Relaxed structures from a DFT study of TiI4 adsorbed on Ru(0001), with a full layer of H in fcc hollows

They can include metastable forms and reference structures, such as a clean host or a free molecule. Learned potentials proposed many of the starting structures, and made any amorphous part.

A slab (H16I4Ru64Ti), relaxed in r2SCAN+rVV10 with the first 32 atoms held:
85
Lattice="10.788 0 0 -5.394 9.3427 0 0 0 28" pbc="T T F"
Ru 0 1.557 5
Ru 2.697 1.557 5
Ru 5.394 1.557 5
Ru 8.091 1.557 5
Ru -1.349 3.893 5
Ru 1.349 3.893 5
Ru 4.045 3.893 5
Ru 6.743 3.893 5
Ru -2.697 6.229 5
Ru 0 6.229 5
Ru 2.697 6.229 5
Ru 5.394 6.229 5
Ru -4.045 8.564 5
Ru -1.349 8.564 5
Ru 1.349 8.564 5
Ru 4.045 8.564 5
Ru 1.349 0.779 7.126
Ru 4.045 0.779 7.126
Ru 6.743 0.779 7.126
Ru 9.44 0.779 7.126
Ru 0 3.114 7.126
Ru 2.697 3.114 7.126
Ru 5.394 3.114 7.126
Ru 8.091 3.114 7.126
Ru -1.349 5.45 7.126
Ru 1.349 5.45 7.126
Ru 4.045 5.45 7.126
Ru 6.743 5.45 7.126
Ru -2.697 7.786 7.126
Ru 0 7.786 7.126
Ru 2.697 7.786 7.126
Ru 5.394 7.786 7.126
Ru 0.005 1.555 9.232
Ru 2.702 1.554 9.235
Ru 5.399 1.554 9.232
Ru 8.096 1.555 9.232
Ru -1.344 3.89 9.232
Ru 1.353 3.89 9.231
Ru 4.051 3.89 9.231
Ru 6.748 3.89 9.231
Ru -2.692 6.226 9.232
Ru 0.005 6.225 9.231
Ru 2.702 6.226 9.233
Ru 5.399 6.225 9.23
Ru -4.04 8.562 9.235
Ru -1.344 8.562 9.235
Ru 1.354 8.562 9.231
Ru 4.05 8.562 9.231
Ru 1.359 0.773 11.339
Ru 4.051 0.773 11.338
Ru 6.752 0.774 11.337
Ru 9.445 0.774 11.337
Ru 0.007 3.112 11.336
Ru 2.704 3.111 11.338
Ru 5.402 3.112 11.336
Ru 8.098 3.11 11.338
Ru -1.339 5.444 11.337
Ru 1.355 5.446 11.338
Ru 4.054 5.445 11.338
Ru 6.748 5.444 11.336
Ru -2.689 7.784 11.339
Ru 0.008 7.781 11.337
Ru 2.704 7.782 11.338
Ru 5.401 7.781 11.338
H -1.338 2.33 12.373
H 1.365 2.345 12.363
H 4.049 2.346 12.362
H 6.751 2.329 12.373
H -2.687 4.668 12.373
H 0.01 4.665 12.377
H 2.707 4.666 12.374
H 5.406 4.665 12.377
H -1.323 6.999 12.364
H 1.359 7.002 12.374
H 4.056 7.002 12.374
H 6.736 6.999 12.362
H -2.687 9.337 12.376
H 0.02 9.325 12.364
H 2.708 9.338 12.377
H 5.394 9.324 12.364
I 0.605 1.221 15.36
I 4.758 1.218 15.357
I -2.712 6.966 15.355
Ti 2.681 0.021 16.215
I 2.683 0.019 18.756

A slab (H16I4Ru64Ti), relaxed in rev-vdW-DF2 with the first 32 atoms held:
85
Lattice="10.8452 0 0 -5.4226 9.3922 0 0 0 28.1484" pbc="T T F"
Ru 0 1.565 5.027
Ru 2.711 1.565 5.027
Ru 5.423 1.565 5.027
Ru 8.134 1.565 5.027
Ru -1.356 3.914 5.027
Ru 1.356 3.914 5.027
Ru 4.066 3.914 5.027
Ru 6.779 3.914 5.027
Ru -2.711 6.262 5.027
Ru 0 6.262 5.027
Ru 2.711 6.262 5.027
Ru 5.423 6.262 5.027
Ru -4.066 8.609 5.027
Ru -1.356 8.609 5.027
Ru 1.356 8.609 5.027
Ru 4.066 8.609 5.027
Ru 1.356 0.783 7.164
Ru 4.066 0.783 7.164
Ru 6.779 0.783 7.164
Ru 9.49 0.783 7.164
Ru 0 3.131 7.164
Ru 2.711 3.131 7.164
Ru 5.423 3.131 7.164
Ru 8.134 3.131 7.164
Ru -1.356 5.479 7.164
Ru 1.356 5.479 7.164
Ru 4.066 5.479 7.164
Ru 6.779 5.479 7.164
Ru -2.711 7.827 7.164
Ru 0 7.827 7.164
Ru 2.711 7.827 7.164
Ru 5.423 7.827 7.164
Ru 0.006 1.562 9.279
Ru 2.716 1.562 9.281
Ru 5.427 1.563 9.281
Ru 8.139 1.564 9.281
Ru -1.352 3.911 9.279
Ru 1.361 3.911 9.279
Ru 4.073 3.911 9.279
Ru 6.784 3.91 9.283
Ru -2.708 6.26 9.279
Ru 0.006 6.258 9.28
Ru 2.715 6.258 9.283
Ru 5.428 6.259 9.278
Ru -4.062 8.608 9.283
Ru -1.351 8.607 9.281
Ru 1.361 8.607 9.281
Ru 4.072 8.606 9.279
Ru 1.363 0.779 11.397
Ru 4.074 0.779 11.396
Ru 6.785 0.779 11.396
Ru 9.496 0.779 11.395
Ru 0.007 3.127 11.391
Ru 2.718 3.127 11.395
Ru 5.429 3.127 11.398
Ru 8.141 3.126 11.397
Ru -1.349 5.475 11.395
Ru 1.362 5.476 11.396
Ru 4.074 5.474 11.396
Ru 6.785 5.476 11.396
Ru -2.704 7.823 11.398
Ru 0.006 7.823 11.396
Ru 2.719 7.824 11.398
Ru 5.428 7.822 11.396
H -1.329 2.334 12.434
H 4.073 2.343 12.444
H 6.779 2.339 12.439
H 1.364 2.364 12.433
H -2.703 4.705 12.435
H -0.01 4.68 12.433
H 2.732 4.685 12.435
H 5.434 4.69 12.444
H -4.058 7.042 12.443
H -1.345 7.036 12.444
H 1.366 7.049 12.439
H 4.074 7.037 12.444
H -2.695 9.382 12.44
H 0.009 9.387 12.442
H 2.721 9.39 12.444
H 5.42 9.38 12.435
I 1.154 1.018 15.445
I 8.452 3.211 15.446
I 1.28 5.186 15.447
Ti 0.013 3.137 16.3
I 0.013 3.135 18.848

A slab (H16I4Ru64Ti), relaxed in vdW-DF2 with the first 32 atoms held:
85
Lattice="11.1785 0 0 -5.5893 9.6809 0 0 0 29.0136" pbc="T T F"
Ru 0 1.613 5.181
Ru 2.795 1.613 5.181
Ru 5.589 1.613 5.181
Ru 8.384 1.613 5.181
Ru -1.398 4.034 5.181
Ru 1.398 4.034 5.181
Ru 4.191 4.034 5.181
Ru 6.987 4.034 5.181
Ru -2.795 6.455 5.181
Ru 0 6.455 5.181
Ru 2.795 6.455 5.181
Ru 5.589 6.455 5.181
Ru -4.191 8.874 5.181
Ru -1.398 8.874 5.181
Ru 1.398 8.874 5.181
Ru 4.191 8.874 5.181
Ru 1.398 0.807 7.384
Ru 4.191 0.807 7.384
Ru 6.987 0.807 7.384
Ru 9.782 0.807 7.384
Ru 0 3.227 7.384
Ru 2.795 3.227 7.384
Ru 5.589 3.227 7.384
Ru 8.384 3.227 7.384
Ru -1.398 5.647 7.384
Ru 1.398 5.647 7.384
Ru 4.191 5.647 7.384
Ru 6.987 5.647 7.384
Ru -2.795 8.068 7.384
Ru 0 8.068 7.384
Ru 2.795 8.068 7.384
Ru 5.589 8.068 7.384
Ru 0.006 1.609 9.564
Ru 2.8 1.61 9.566
Ru 5.594 1.611 9.567
Ru 8.389 1.611 9.566
Ru -1.393 4.031 9.564
Ru 1.403 4.031 9.564
Ru 4.198 4.031 9.565
Ru 6.992 4.031 9.568
Ru -2.79 6.452 9.565
Ru 0.006 6.451 9.566
Ru 2.8 6.451 9.568
Ru 5.595 6.451 9.564
Ru -4.186 8.872 9.568
Ru -1.392 8.871 9.567
Ru 1.403 8.872 9.567
Ru 4.197 8.87 9.565
Ru 1.404 0.803 11.746
Ru 4.198 0.804 11.748
Ru 6.993 0.803 11.748
Ru 9.787 0.803 11.746
Ru 0.006 3.223 11.74
Ru 2.802 3.224 11.746
Ru 5.595 3.224 11.749
Ru 8.39 3.223 11.745
Ru -1.391 5.644 11.746
Ru 1.403 5.644 11.745
Ru 4.199 5.643 11.748
Ru 6.993 5.645 11.748
Ru -2.787 8.063 11.749
Ru 0.006 8.063 11.748
Ru 2.802 8.065 11.749
Ru 5.595 8.063 11.748
H 8.391 -0.001 12.772
H -1.379 2.411 12.761
H 1.403 2.432 12.76
H 4.195 2.417 12.773
H 6.987 2.415 12.768
H -2.789 4.847 12.764
H -0.007 4.829 12.76
H 2.808 4.833 12.765
H 5.597 4.836 12.772
H -4.186 7.26 12.772
H -1.39 7.255 12.773
H 1.405 7.264 12.768
H 4.196 7.256 12.772
H -2.784 9.674 12.768
H 0.006 9.677 12.771
H 5.588 9.673 12.765
I 1.199 1.1 16.005
I 8.719 3.274 16.001
I 1.254 5.354 16.004
Ti -0.004 3.243 16.874
I -0.006 3.244 19.473
